Relaxed point defects in SnP2Cd3Se2 (P-4m2)

Each is one defect in a periodic cell, named by the atoms that it adds and removes. Nearby atoms may have rearranged, and its site needn't be the most stable one. Unless it was free, the lattice is the bulk crystal's, which may come from another functional.

One Se vacancy (Cd24P16Se15Sn8, charge +2), relaxed in r2SCAN:
63
Lattice="8.398 8.398 0 -8.398 8.398 0 0 0 12.2919" pbc="T T T"
Sn -0.002 4.205 0.023
Sn -4.174 8.382 0.016
Sn 0.002 8.408 0.004
Sn 4.171 8.385 0.024
Sn -4.171 12.615 0.016
Sn 0.002 12.587 0.003
Sn 4.171 12.612 0.023
Sn -0.001 16.79 0.026
P -0.007 2.1 1.455
P -4.206 6.299 1.479
P -0.008 6.305 1.47
P 4.192 6.3 1.479
P -4.181 10.499 1.455
P -0.007 10.498 1.47
P 4.169 10.499 1.465
P -0.007 14.688 1.47
Cd -2.109 6.31 2.909
Cd 2.099 6.314 2.911
Cd -6.294 10.497 2.852
Cd -2.09 10.499 2.934
Cd 2.082 10.499 2.937
Cd 6.292 10.497 2.86
Cd -2.109 14.685 2.908
Cd 2.1 14.677 2.909
Se -2.168 4.176 4.512
Se 2.18 4.172 4.504
Se -6.212 8.422 4.501
Se -2.076 8.393 4.545
Se 6.23 8.42 4.512
Se -2.076 12.604 4.548
Se 2.087 8.394 4.553
Se 2.086 12.602 4.555
Cd 0.017 16.311 5.747
Cd 0.012 4.688 5.752
Cd -4.141 8.373 6.152
Cd 0.01 8.427 6.168
Cd 4.168 8.367 6.157
Cd -4.144 12.617 6.15
Cd 0.01 12.575 6.172
Cd 4.169 12.621 6.157
Se -4.232 10.495 7.727
Se 4.235 10.495 7.728
Se -4.201 6.299 7.751
Se -0.002 6.274 7.767
Se 4.197 6.292 7.75
Se 0.001 10.5 7.777
Se -0.002 14.73 7.767
Cd -6.271 6.272 9.358
Cd -2.119 6.323 9.356
Cd 2.127 6.325 9.357
Cd -2.102 10.497 9.369
Cd 2.116 10.497 9.368
Cd -2.119 14.672 9.355
Cd -5.937 10.497 9.663
Cd 5.945 10.495 9.667
P 2.099 4.254 10.849
P -6.302 8.342 10.849
P -2.092 8.399 10.826
P 2.098 8.4 10.827
P -2.091 12.597 10.823
P 2.098 12.595 10.826
P -2.102 4.255 10.853
P 6.297 8.339 10.856

One P vacancy (Cd24P15Se16Sn8, charge -1), relaxed in r2SCAN:
63
Lattice="8.398 8.398 0 -8.398 8.398 0 0 0 12.2919" pbc="T T T"
Sn 0.009 0.153 0.389
Sn 0.005 4.057 0.383
P -4.195 6.296 1.433
P 4.2 6.298 1.434
P 0.007 6.432 1.418
P -4.236 10.496 1.377
P -0.006 10.492 1.43
P 4.224 10.496 1.377
P 0.007 14.566 1.414
Cd -2.065 6.394 2.844
Cd 2.08 6.397 2.848
Cd -2.066 14.607 2.84
Cd 2.084 14.601 2.846
Cd -2.121 10.499 2.863
Cd 2.116 10.5 2.86
Cd -6.099 10.495 3.044
Cd 6.035 10.498 3.099
Se 2.045 4.249 4.49
Se -2.056 4.263 4.506
Se -6.352 8.347 4.494
Se 6.341 8.335 4.507
Se -2.143 8.432 4.544
Se 2.137 8.435 4.547
Se -2.144 12.567 4.543
Se 2.135 12.563 4.548
Cd -4.152 4.205 6.149
Cd 4.152 4.207 6.139
Cd -4.243 8.39 6.142
Cd 0.003 8.42 6.102
Cd -0.001 12.579 6.105
Cd 0.008 0.029 6.188
Cd 0.009 4.176 6.187
Cd 4.245 8.39 6.152
Se -4.2 6.3 7.749
Se -0.005 6.322 7.715
Se -4.295 10.499 7.734
Se -0.005 10.499 7.739
Se 4.279 10.498 7.742
Se -0.006 14.677 7.718
Se -0.001 2.103 7.785
Se 4.193 6.294 7.75
Cd -2.154 10.498 9.306
Cd 2.148 10.497 9.315
Cd -6.315 6.325 9.379
Cd -2.078 6.266 9.383
Cd 2.08 6.266 9.382
Cd 6.317 6.33 9.384
Cd -2.073 2.097 9.486
Cd 2.086 2.097 9.497
P -2.116 8.414 10.785
P 2.121 8.412 10.789
P -2.115 12.582 10.788
P 2.119 12.581 10.792
P -1.992 4.221 10.887
P 1.999 4.225 10.892
P -6.401 8.365 10.891
P 6.41 8.372 10.89
Sn -4.143 4.224 12.212
Sn 4.15 4.224 12.213
Sn -4.248 8.37 12.212
Sn 0 8.434 12.24
Sn 4.255 8.37 12.213
Sn 0 12.555 12.245

One Cd vacancy (Cd23P16Se16Sn8, charge -2), relaxed in r2SCAN:
63
Lattice="8.398 8.398 0 -8.398 8.398 0 0 0 12.2919" pbc="T T T"
Sn 0.018 0.065 0.047
Sn 0.014 4.135 0.046
Sn -4.191 4.21 0.017
Sn -0.017 8.391 0.026
Sn 4.204 8.39 0.016
Sn -0.016 12.605 0.025
Sn -4.231 8.472 0.072
Sn -4.228 12.523 0.073
P -4.226 6.31 1.477
P 0.005 6.285 1.476
P 4.172 6.29 1.476
P -0.062 10.499 1.504
P 4.237 10.499 1.489
P 0.006 14.711 1.475
P 0.283 2.101 1.551
P -4.526 10.498 1.608
Cd -1.922 2.1 2.824
Cd -2.291 10.499 2.839
Cd -2.106 6.3 2.926
Cd 6.292 6.298 2.925
Cd 2.097 10.498 2.909
Cd 2.095 6.197 3.003
Cd -6.303 6.403 3.003
Se 2.113 3.994 4.397
Se -6.282 8.607 4.395
Se -2.071 4.181 4.534
Se -2.113 8.415 4.541
Se 2.102 8.393 4.543
Se 6.332 8.417 4.533
Se -2.119 12.583 4.542
Se 2.099 12.605 4.542
Cd -4.166 4.204 6.122
Cd 0.135 4.209 6.061
Cd 4.09 4.205 6.071
Cd -8.26 8.399 6.063
Cd -4.303 8.394 6.066
Cd -0.008 8.399 6.133
Cd 4.238 8.396 6.121
Cd -0.013 12.602 6.129
Se 0.005 2.104 7.724
Se -4.196 6.308 7.736
Se -0.004 6.289 7.74
Se 4.202 6.293 7.738
Se -4.202 10.498 7.731
Se 4.198 10.499 7.746
Se -0.004 14.712 7.737
Se -0.009 10.501 7.757
Cd -2.075 2.099 9.363
Cd -6.292 6.295 9.368
Cd -2.097 6.306 9.379
Cd 2.106 6.302 9.37
Cd -6.293 10.498 9.372
Cd -2.119 10.498 9.379
Cd 2.104 10.499 9.374
Cd -2.094 14.691 9.38
P -2.093 4.197 10.838
P 2.102 4.214 10.829
P -6.297 8.384 10.826
P 2.091 8.405 10.847
P 6.306 8.4 10.842
P 2.094 12.592 10.848
P -2.122 8.402 10.859
P -2.12 12.595 10.858

One Sn vacancy (Cd24P16Se16Sn7, charge -4), relaxed in r2SCAN:
63
Lattice="8.398 8.398 0 -8.398 8.398 0 0 0 12.2919" pbc="T T T"
Sn 0.003 4.171 0.078
Sn 0.004 12.626 0.077
P 0.026 2.011 1.207
P 0.025 14.786 1.207
P -4.213 6.299 1.466
P 0.001 6.336 1.461
P 4.218 6.305 1.451
P -4.212 10.498 1.466
P 0.001 10.462 1.462
P 4.219 10.493 1.452
Cd -1.926 2.135 2.763
Cd 1.953 2.151 2.787
Cd 1.952 14.648 2.787
Cd -1.927 14.662 2.763
Cd -2.109 6.287 2.897
Cd 2.127 6.289 2.889
Cd -2.109 10.509 2.897
Cd 2.128 10.509 2.889
Se -2.093 4.184 4.545
Se -6.323 8.399 4.472
Se 2.118 8.399 4.547
Se 6.332 8.399 4.462
Se -2.093 12.614 4.545
Se 2.102 4.196 4.554
Se -2.118 8.399 4.555
Se 2.102 12.602 4.553
Cd -8.391 8.399 6.136
Cd -4.262 8.398 6.122
Cd 0.009 8.399 6.135
Cd 4.282 8.399 6.105
Cd -4.183 4.21 6.151
Cd 0.008 4.153 6.167
Cd -4.183 12.588 6.151
Cd 0.008 12.645 6.166
Se -0.011 6.298 7.746
Se 4.226 6.307 7.737
Se -0.011 10.5 7.746
Se 4.226 10.49 7.738
Se -0.007 2.081 7.797
Se -4.255 6.309 7.76
Se -4.254 10.488 7.76
Se -0.007 14.716 7.797
Cd -2.128 6.307 9.381
Cd 2.126 6.302 9.372
Cd -2.128 10.492 9.381
Cd 2.126 10.495 9.372
Cd -6.297 6.45 9.536
Cd 6.283 6.433 9.507
Cd -6.296 10.347 9.536
Cd 6.283 10.365 9.509
P -2.091 4.211 10.821
P 2.095 4.213 10.82
P -2.109 8.399 10.846
P 2.076 8.399 10.834
P -2.091 12.587 10.822
P 2.095 12.585 10.82
P 6.429 8.398 11.042
P -6.49 8.399 11.106
Sn -4.295 8.398 12.222
Sn 4.27 8.399 12.196
Sn -4.196 4.2 12.284
Sn -0.01 8.399 12.28
Sn -4.197 12.597 12.284

One Sn vacancy (Cd24P16Se16Sn7, charge -3, atomic moments summing to 0.5 μB), relaxed in r2SCAN:
63
Lattice="8.398 8.398 0 -8.398 8.398 0 0 0 12.2919" pbc="T T T"
Sn 0.006 4.177 0.026
Sn 0.006 12.62 0.025
P 0.033 2.055 1.262
P 0.032 14.743 1.262
P 0 6.322 1.444
P 4.198 6.303 1.445
P 0 10.476 1.443
P 4.198 10.494 1.445
P -4.19 6.297 1.459
P -4.191 10.5 1.46
Cd -1.974 2.12 2.773
Cd 2.007 2.135 2.806
Cd -1.975 14.678 2.773
Cd 2.008 14.663 2.806
Cd -2.095 6.284 2.908
Cd 2.114 6.286 2.895
Cd -2.095 10.513 2.907
Cd 2.114 10.512 2.894
Se -2.092 4.174 4.542
Se -6.315 8.399 4.482
Se -2.111 8.399 4.549
Se 2.111 8.399 4.537
Se 6.331 8.399 4.467
Se -2.092 12.624 4.541
Se 2.098 4.19 4.551
Se 2.098 12.608 4.55
Cd -8.391 8.398 6.134
Cd -4.247 8.399 6.126
Cd 0.012 8.399 6.135
Cd 4.27 8.399 6.098
Cd 0.006 4.146 6.169
Cd -4.185 4.209 6.154
Cd -4.185 12.588 6.154
Cd 0.006 12.651 6.168
Se -0.012 6.293 7.741
Se 4.234 6.314 7.74
Se -0.012 10.505 7.741
Se 4.234 10.484 7.74
Se -0.008 2.07 7.805
Se -4.265 6.312 7.767
Se -4.264 10.485 7.768
Se -0.008 14.727 7.805
Cd -2.128 6.3 9.366
Cd 2.125 6.293 9.356
Cd -2.128 10.497 9.366
Cd 2.125 10.504 9.356
Cd -6.31 6.499 9.53
Cd 6.287 6.469 9.499
Cd -6.309 10.299 9.53
Cd 6.288 10.329 9.5
P -2.096 4.19 10.801
P 2.107 4.185 10.798
P -2.114 8.398 10.83
P 2.078 8.399 10.815
P -2.096 12.607 10.8
P 2.107 12.613 10.797
P 6.464 8.399 11.113
P -6.546 8.399 11.207
Sn -4.284 8.399 12.231
Sn 4.257 8.399 12.203
Sn -4.193 4.2 12.279
Sn -0.011 8.399 12.262
Sn -4.192 12.597 12.28

One interstitial Se atom (Cd24P16Se17Sn8, charge -2), loosely relaxed in r2SCAN:
65
Lattice="8.398 8.398 0 -8.398 8.398 0 0 0 12.2919" pbc="T T T"
Sn 4.127 4.305 0.015
Sn 4.149 8.422 0.029
Sn 4.129 12.493 0.022
Sn -3.318 8.444 0.835
P 0.019 2.07 1.428
P -4.185 6.09 1.444
P 4.154 6.378 1.448
P 0.069 10.501 1.446
P -0.029 14.706 1.432
P 0.007 6.277 1.476
P 4.206 10.449 1.476
P -4.005 10.957 1.705
Cd -6.264 6.315 2.84
Cd -2.061 2.08 2.876
Cd -2.122 6.196 2.92
Cd 2.104 6.303 2.944
Cd 6.263 6.268 2.873
Cd 2.143 10.54 2.945
Cd -6.217 10.551 2.855
Cd -1.897 10.616 3.068
Se -6.294 8.424 4.487
Se -2.089 8.38 4.54
Se 6.257 8.377 4.503
Se -2.128 4.145 4.558
Se 2.074 4.225 4.586
Se 2.04 8.425 4.56
Se 2.059 12.639 4.564
Se -2.06 12.702 4.667
Cd -0.031 4.333 6.113
Cd -4.195 8.423 6.118
Cd 4.174 8.406 6.115
Cd 8.389 8.404 6.058
Cd 4.171 12.617 6.142
Cd -0.049 8.452 6.184
Cd -4.215 12.571 6.169
Cd 0.03 12.641 6.236
Se -0.23 2.163 7.57
Se -4.17 6.32 7.749
Se 4.155 6.31 7.728
Se 4.098 10.503 7.725
Se -0.008 14.768 7.748
Se -0.039 6.355 7.776
Se -4.284 10.479 7.783
Se -0.149 10.526 7.795
Cd 1.842 2.201 9.166
Cd 6.27 6.289 9.331
Cd 1.991 10.495 9.329
Cd 2.071 6.325 9.373
Cd 6.211 10.495 9.351
Cd 2.137 14.637 9.354
Cd -2.105 6.295 9.453
Cd -2.234 10.441 9.514
P -6.785 8.418 10.488
P -2.152 4.158 10.838
P 2.034 4.219 10.77
P 2.149 8.424 10.8
P 6.122 8.39 10.779
P -2.16 12.624 10.829
P 2.052 12.565 10.797
P -1.952 8.358 10.916
Se -5.345 9.486 11.915
Sn 8.2 8.379 12.195
Sn -0.029 4.191 12.276
Sn 0.124 8.375 12.268
Sn -0.041 12.598 12.273

One interstitial P atom (Cd24P17Se16Sn8, charge +1), loosely relaxed in r2SCAN:
65
Lattice="8.398 8.398 0 -8.398 8.398 0 0 0 12.2919" pbc="T T T"
Sn -0.088 4.194 0.048
Sn 0.031 8.377 0.014
Sn 8.307 8.402 0.049
Sn 4.183 8.465 0.017
Sn 4.184 12.527 0.016
Sn 0.031 12.615 0.014
Sn 4.346 4.452 0.151
Sn -4.052 8.144 0.151
P -4.344 10.497 1.335
P -0.008 10.495 1.446
P -0.017 2.099 1.5
P -0.009 6.3 1.486
P 4.155 10.496 1.505
P -0.008 14.693 1.487
P -4.205 6.099 1.578
P 4.194 6.496 1.58
Cd -2.153 10.497 2.826
Cd 6.285 10.499 2.934
Cd 2.085 2.099 2.975
Cd -2.068 6.258 2.978
Cd 2.06 6.327 2.969
Cd 6.332 6.341 2.978
Cd 2.056 10.497 2.971
Cd 2.062 14.665 2.97
Se -2.075 8.426 4.489
Se -2.073 12.569 4.488
Se -2.157 4.179 4.576
Se 2.096 4.211 4.551
Se -6.301 8.385 4.551
Se 2.042 8.412 4.601
Se 6.24 8.419 4.575
Se 2.042 12.581 4.602
Cd -0.025 4.248 6.093
Cd -4.153 8.369 6.074
Cd -4.153 12.622 6.071
Cd -0.026 16.745 6.09
Cd -0.04 8.445 6.208
Cd 4.151 8.407 6.18
Cd -0.04 12.548 6.21
Cd 4.153 12.582 6.178
Se -0.238 2.098 7.625
Se -4.126 10.496 7.643
Se -4.15 6.326 7.741
Se 4.251 6.265 7.741
Se 0.048 6.282 7.768
Se 4.116 10.495 7.789
Se 0.048 14.712 7.768
Se -0.15 10.495 7.861
Cd 1.996 2.096 8.839
Cd -6.224 6.327 9.335
Cd 2.177 6.271 9.332
Cd -2.053 6.274 9.355
Cd 2.014 10.496 9.384
Cd 6.204 10.498 9.418
Cd -2.051 14.721 9.358
Cd -2.261 10.498 9.547
P -2.143 4.2 10.839
P 2.105 8.352 10.82
P 6.253 8.397 10.84
P 2.106 12.641 10.821
P 2.085 4.028 10.925
P -2.064 8.329 10.869
P -6.315 8.568 10.928
P -2.064 12.666 10.87
P -5.426 10.497 11.469

One interstitial P atom (Cd24P17Se16Sn8, charge -1), loosely relaxed in r2SCAN:
65
Lattice="8.398 8.398 0 -8.398 8.398 0 0 0 12.2919" pbc="T T T"
Sn 0.077 12.55 0.046
Sn -4.193 12.578 0.004
Sn -4.852 8.287 0.26
P 0.007 2.371 1.305
P -4.156 6.148 1.548
P 4.277 6.297 1.453
P 0.065 6.431 1.461
P -7.438 7.794 1.527
P -4.311 10.492 1.5
P -0.006 10.463 1.474
P 4.196 10.467 1.467
P 0.239 14.231 1.921
Cd -2.025 2.108 2.822
Cd -2.01 6.327 2.908
Cd 2.176 6.266 2.901
Cd -2.145 10.449 2.868
Cd 2.093 10.415 2.92
Cd -2.037 14.696 2.947
Cd 1.998 2.035 2.954
Cd 2.435 14.316 3.329
Se -2.09 4.195 4.501
Se 2.039 4.177 4.541
Se 6.367 8.439 4.508
Se -2.136 12.548 4.522
Se -6.177 8.316 4.624
Se 2.124 8.327 4.565
Se -2.058 8.401 4.558
Se 2.143 12.26 4.847
Cd 4.174 4.261 6.085
Cd -8.322 8.388 6.127
Cd 4.27 8.424 6.098
Cd -4.049 4.187 6.245
Cd -0.038 4.258 6.154
Cd 0.037 8.399 6.177
Cd -4.119 8.452 6.22
Cd -0.109 12.512 6.201
Se 0 2.123 7.704
Se 4.195 6.334 7.716
Se -4.046 10.604 7.709
Se -0.042 14.669 7.717
Se -4.178 6.319 7.764
Se -0.062 6.316 7.802
Se -0.063 10.446 7.849
Se 4.196 10.466 7.768
Cd 2.204 2.35 9.18
Cd -2.095 2.184 9.326
Cd -6.322 6.33 9.316
Cd 2.105 6.412 9.334
Cd 2.098 10.556 9.377
Cd -2.109 14.665 9.357
Cd -2.147 6.478 9.468
Cd -2.121 10.421 9.551
P -6.353 8.59 10.49
P 6.162 8.439 10.721
P -2.087 4.275 10.779
P 2.138 4.322 10.797
P 2.019 8.46 10.84
P 2.151 12.655 10.824
P -2.053 12.614 10.877
P -2.385 8.412 11.065
Sn -0.062 0.466 11.902
Sn 0.006 4.438 12.238
Sn -4.15 4.162 12.288
Sn -0.144 8.446 12.261
Sn 4.128 8.401 12.284

One interstitial Sn atom (Cd24P16Se16Sn9, charge +4), loosely relaxed in r2SCAN:
65
Lattice="8.398 8.398 0 -8.398 8.398 0 0 0 12.2919" pbc="T T T"
Sn -0.004 4.2 0.001
Sn 8.392 8.395 0
P -0.058 2.098 1.445
P -4.153 6.307 1.444
P 4.246 6.288 1.443
P -4.148 10.497 1.437
P 0.019 10.495 1.447
P -0.037 6.289 1.453
P 4.171 10.496 1.459
P -0.04 14.704 1.451
Cd 2.11 6.548 2.696
Cd -6.298 10.492 2.68
Cd 2.107 14.444 2.694
Cd -2.093 6.292 2.925
Cd -2.058 10.495 2.868
Cd 2.093 10.498 2.931
Cd 6.26 10.494 2.879
Cd -2.094 14.698 2.927
Se -2.19 4.182 4.492
Se -2.01 8.411 4.48
Se 2.104 8.376 4.536
Se 6.208 8.408 4.494
Se -2.008 12.581 4.481
Se 2.102 12.62 4.538
Se 2.097 4.146 4.66
Se -6.301 8.452 4.661
Sn 2.088 2.101 6.149
Cd -0.272 4.486 6.138
Cd -3.91 8.115 6.141
Cd 0.039 8.409 6.134
Cd 4.173 8.419 6.149
Cd 0.04 12.58 6.139
Cd 4.173 12.575 6.148
Cd -3.906 12.879 6.141
Cd -0.269 16.5 6.134
Se 0.037 2.097 7.643
Se -4.254 10.497 7.626
Se -0.001 10.494 7.725
Se 4.208 10.497 7.744
Se -4.22 6.217 7.809
Se 0.003 6.382 7.813
Se 4.177 6.377 7.808
Se 0.002 14.609 7.813
Cd -2.105 6.295 9.373
Cd 2.098 6.325 9.417
Cd 6.291 6.301 9.372
Cd 2.105 10.496 9.363
Cd 2.098 14.667 9.417
Cd 6.083 10.499 9.543
Cd -6.286 10.496 9.594
Cd -1.822 10.496 9.559
P -2.088 4.228 10.836
P -2.103 8.368 10.829
P 2.102 8.413 10.834
P 6.311 8.369 10.833
P -2.104 12.625 10.828
P 2.101 12.579 10.834
P 2.1 4.242 10.853
P -6.3 8.352 10.853
Sn -4.188 8.397 12.283
Sn 0.007 8.399 12.287
Sn 4.196 8.408 12.287
Sn -4.188 12.597 12.283
Sn 0.005 12.592 12.287
Sn 4.194 12.584 12.289

One interstitial Sn atom (Cd24P16Se16Sn9, charge +3, atomic moments summing to 0.7 μB), relaxed in r2SCAN:
65
Lattice="8.398 8.398 0 -8.398 8.398 0 0 0 12.2919" pbc="T T T"
Sn -0.004 4.203 0.003
Sn -0.003 16.79 0.002
P -0.047 2.098 1.447
P -4.164 6.302 1.445
P 4.234 6.29 1.445
P -4.164 10.497 1.441
P 0.012 10.495 1.45
P -0.021 6.294 1.456
P 4.175 10.496 1.457
P -0.021 14.7 1.456
Cd 2.097 2.099 2.735
Cd 2.111 6.46 2.768
Cd 2.111 14.532 2.768
Cd -2.091 6.296 2.915
Cd -2.07 10.496 2.874
Cd 2.093 10.497 2.922
Cd 6.266 10.495 2.884
Cd -2.091 14.695 2.916
Se -2.179 4.188 4.498
Se -2.032 8.41 4.493
Se 2.102 8.387 4.531
Se 6.217 8.404 4.499
Se -2.028 12.583 4.494
Se 2.102 12.605 4.532
Se 2.084 4.245 4.569
Se -6.312 8.35 4.569
Cd -0.223 4.431 6.135
Cd -3.965 8.173 6.147
Cd 0.036 8.417 6.134
Cd 4.17 8.42 6.147
Sn -6.283 10.497 6.143
Cd 0.039 12.574 6.138
Cd 4.172 12.575 6.145
Cd -3.965 12.821 6.143
Cd -0.222 16.559 6.13
Se -0.038 2.097 7.708
Se -4.148 10.497 7.74
Se 0.009 10.495 7.736
Se 4.205 10.498 7.747
Se -4.218 6.23 7.797
Se 0 6.368 7.796
Se 4.18 6.363 7.795
Se 0 14.625 7.795
Cd -2.102 6.299 9.375
Cd 2.097 6.32 9.406
Cd 6.295 6.297 9.373
Cd 2.108 10.497 9.368
Cd 2.095 14.671 9.407
Cd -6.286 10.496 9.547
Cd -1.911 10.496 9.498
Cd 6.142 10.497 9.503
P -2.091 4.224 10.836
P 2.1 4.233 10.847
P -6.299 8.36 10.847
P -2.095 8.378 10.83
P 2.104 8.409 10.832
P 6.308 8.372 10.836
P -2.096 12.615 10.828
P 2.102 12.583 10.833
Sn -4.186 8.394 12.283
Sn 0.009 8.399 12.288
Sn 4.196 8.404 12.289
Sn -4.185 12.598 12.282
Sn 0.006 12.593 12.29
Sn 4.195 12.587 12.289

P in place of one Cd atom (Cd23P17Se16Sn8, charge +3), relaxed in r2SCAN:
64
Lattice="8.398 8.398 0 -8.398 8.398 0 0 0 12.2919" pbc="T T T"
Sn 0.057 4.287 0.021
Sn 4.147 4.293 0.012
Sn -4.247 8.305 0.009
Sn 4.215 8.434 -0.001
Sn 0.053 16.705 0.017
P -4.175 6.251 1.475
P 4.22 6.347 1.477
P -0.039 6.351 1.474
P -0.064 10.5 1.507
P 4.243 10.498 1.511
P -0.038 14.646 1.478
P 0.176 2.096 1.596
P -4.407 10.497 1.588
P 2.091 2.103 2.793
Cd 2.092 6.389 2.806
Cd 2.095 14.609 2.804
Cd -2.103 6.292 2.948
Cd 6.294 6.311 2.948
Cd -2.064 2.099 3.002
Cd -2.155 10.5 2.987
Cd 2.094 10.5 2.951
Se 2.099 3.898 4.169
Se -6.295 8.704 4.163
Se -2.101 8.389 4.539
Se -2.098 12.611 4.539
Se -2.103 4.211 4.556
Se 2.099 8.349 4.553
Se 6.294 8.388 4.558
Se 2.099 12.649 4.553
Cd 8.346 8.438 6.149
Cd -0.057 4.157 6.155
Cd -4.083 8.432 6.191
Cd 0.012 8.407 6.158
Cd 4.194 8.405 6.171
Cd -4.09 12.563 6.18
Cd 0.013 12.593 6.161
Cd 4.195 12.588 6.166
Se 0.05 2.097 7.746
Se -4.208 6.318 7.736
Se 0.012 6.273 7.72
Se 4.189 6.275 7.735
Se 0.014 14.726 7.722
Se -4.269 10.5 7.751
Se -0.023 10.499 7.756
Se 4.212 10.498 7.766
Cd -2.127 10.498 9.345
Cd -2.071 2.099 9.353
Cd 2.09 2.1 9.423
Cd -2.089 6.289 9.375
Cd 2.101 6.341 9.351
Cd 2.099 10.497 9.351
Cd -2.09 14.703 9.373
Cd 2.103 14.654 9.353
P 2.1 4.226 10.82
P -6.298 8.373 10.821
P 2.103 8.415 10.838
P 2.104 12.58 10.836
P -2.048 4.17 10.865
P -2.141 8.425 10.851
P 6.346 8.425 10.861
P -2.142 12.57 10.854
Sn -0.013 8.437 12.287
Sn -0.01 12.564 12.286
Sn 4.215 12.561 12.29

Cd in place of one Se atom (Cd25P16Se15Sn8, charge +4), relaxed in r2SCAN:
64
Lattice="8.398 8.398 0 -8.398 8.398 0 0 0 12.2919" pbc="T T T"
Sn -4.216 4.238 0.016
Sn -0.004 4.223 0.047
Sn 4.209 4.243 0.006
Sn 0.005 8.428 0.002
Sn 0 12.589 0.032
Sn 0 16.788 0.177
P -4.212 6.362 1.418
P 4.183 6.363 1.423
P -4.193 10.529 1.438
P -0.009 2.136 1.511
P -0.011 6.334 1.469
P -0.004 10.503 1.481
P 4.182 10.529 1.455
P -0.011 14.663 1.543
Cd -2.117 2.12 2.897
Cd 2.117 2.133 2.88
Cd -6.258 6.309 2.909
Cd 6.239 6.316 2.907
Cd -2.118 6.369 2.895
Cd 2.098 6.365 2.909
Cd -2.096 10.501 2.919
Cd 2.09 10.508 2.933
Se -2.188 4.231 4.48
Se 2.189 4.222 4.486
Se -6.162 8.442 4.495
Se -2.056 8.424 4.545
Se 6.202 8.43 4.517
Se -2.159 12.621 4.516
Se 2.174 12.627 4.532
Se 2.079 8.428 4.557
Cd 0.032 16.313 5.613
Cd 0.004 4.743 5.708
Cd 0.007 12.435 5.923
Cd -4.177 4.212 6.196
Cd -4.105 8.38 6.151
Cd 4.147 8.371 6.156
Cd 0.015 8.478 6.188
Cd -4.185 12.605 6.181
Se -0.005 6.309 7.743
Se -4.266 10.48 7.744
Se 4.256 10.477 7.75
Se -0.001 14.725 7.727
Se -4.186 6.311 7.75
Se 4.181 6.3 7.75
Se -0.008 10.599 7.755
Cd 0.004 0.198 9.067
Cd -2.098 6.296 9.34
Cd 2.102 6.299 9.34
Cd -2.114 10.498 9.339
Cd 2.109 10.505 9.334
Cd -2.202 14.552 9.371
Cd 2.212 14.556 9.379
Cd -5.991 10.533 9.644
Cd 5.978 10.534 9.655
P -2.054 8.398 10.773
P 2.06 8.403 10.769
P -2.091 4.259 10.871
P 2.079 4.256 10.861
P -6.379 8.314 10.857
P 6.376 8.309 10.863
P -2.092 12.549 10.857
P 2.093 12.549 10.859
Sn -4.082 8.451 12.281
Sn 4.078 8.453 12.29

Cd in place of one P atom (Cd25P15Se16Sn8, charge +3), relaxed in r2SCAN:
64
Lattice="8.398 8.398 0 -8.398 8.398 0 0 0 12.2919" pbc="T T T"
Cd -1.432 2.101 0.585
P 4.371 10.497 1.32
P -4.182 10.497 1.411
P -4.218 6.322 1.467
P 4.18 6.273 1.465
P -0.004 6.412 1.492
P 0.085 10.497 1.471
P -0.005 14.583 1.493
Cd 2.103 6.343 2.924
Cd -2.119 6.367 2.898
Cd -2.044 10.495 2.888
Cd 2.178 10.499 2.937
Cd -2.122 14.623 2.897
Cd 2.103 14.652 2.925
Cd -5.89 10.499 3.219
Cd 5.771 10.493 3.5
Se 2.047 4.25 4.548
Se -6.354 8.349 4.546
Se -2.124 8.426 4.533
Se 2.14 8.418 4.539
Se -2.123 12.565 4.531
Se 2.139 12.578 4.54
Se -2.115 4.325 4.599
Se 6.287 8.265 4.601
Cd 4.19 4.195 6.13
Cd -4.213 8.399 6.127
Cd 0.003 8.445 6.09
Cd 0.001 12.549 6.091
Cd -0.001 0.019 6.201
Cd -4.223 4.242 6.215
Cd -0.004 4.178 6.195
Cd 4.176 8.352 6.213
Se 0.015 6.334 7.699
Se -4.227 10.496 7.731
Se -0.004 10.497 7.742
Se 4.22 10.496 7.743
Se 0.014 14.659 7.702
Se -0.009 2.1 7.778
Se -4.216 6.342 7.771
Se 4.183 6.253 7.77
Cd 2.072 6.323 9.329
Cd -2.066 6.397 9.266
Cd -2.115 10.496 9.31
Cd 2.111 10.498 9.307
Cd -2.069 14.596 9.268
Cd 2.073 14.67 9.33
Cd -6.293 10.496 9.354
Cd 6.295 10.497 9.36
P 2.096 4.209 10.81
P -2.07 4.269 10.791
P 6.328 8.326 10.791
P -6.302 8.386 10.811
P -2.094 8.417 10.817
P 2.092 8.409 10.794
P -2.095 12.576 10.817
P 2.091 12.585 10.796
Sn -4.217 4.311 12.227
Sn 4.181 8.286 12.227
Sn 4.201 4.21 12.271
Sn 0.053 4.448 12.254
Sn -4.197 8.384 12.272
Sn 0.007 8.453 12.259
Sn 0.005 12.541 12.26
Sn 0.052 16.546 12.255
